Relaxed structures from a DFT study of the gas-phase reaction HF + Si(O)(OSiH3)2 → SiF(OH)(OSiH3)2; second reactant: a molecular model of a silanone, surface modeled: silica

They can include metastable forms and fragments. Learned potentials proposed many of the starting structures.

The reactants' complex (1 F, 7 H, 3 O and 3 Si atoms, singlet), relaxed in ωB97X-D3(BJ):
14
pbc="F F F"
F -1.093 -2.006 2.114
H -0.414 -1.311 2.082
O 0.535 -0.163 1.625
Si 0.225 0.155 0.166
O 0.985 1.277 -0.672
Si 2.207 2.386 -0.397
H 2.399 3.115 -1.669
H 3.438 1.657 -0.016
H 1.783 3.307 0.681
O -0.866 -0.55 -0.738
Si -2.055 -1.738 -0.755
H -3.111 -1.388 0.214
H -2.597 -1.689 -2.135
H -1.436 -3.053 -0.502
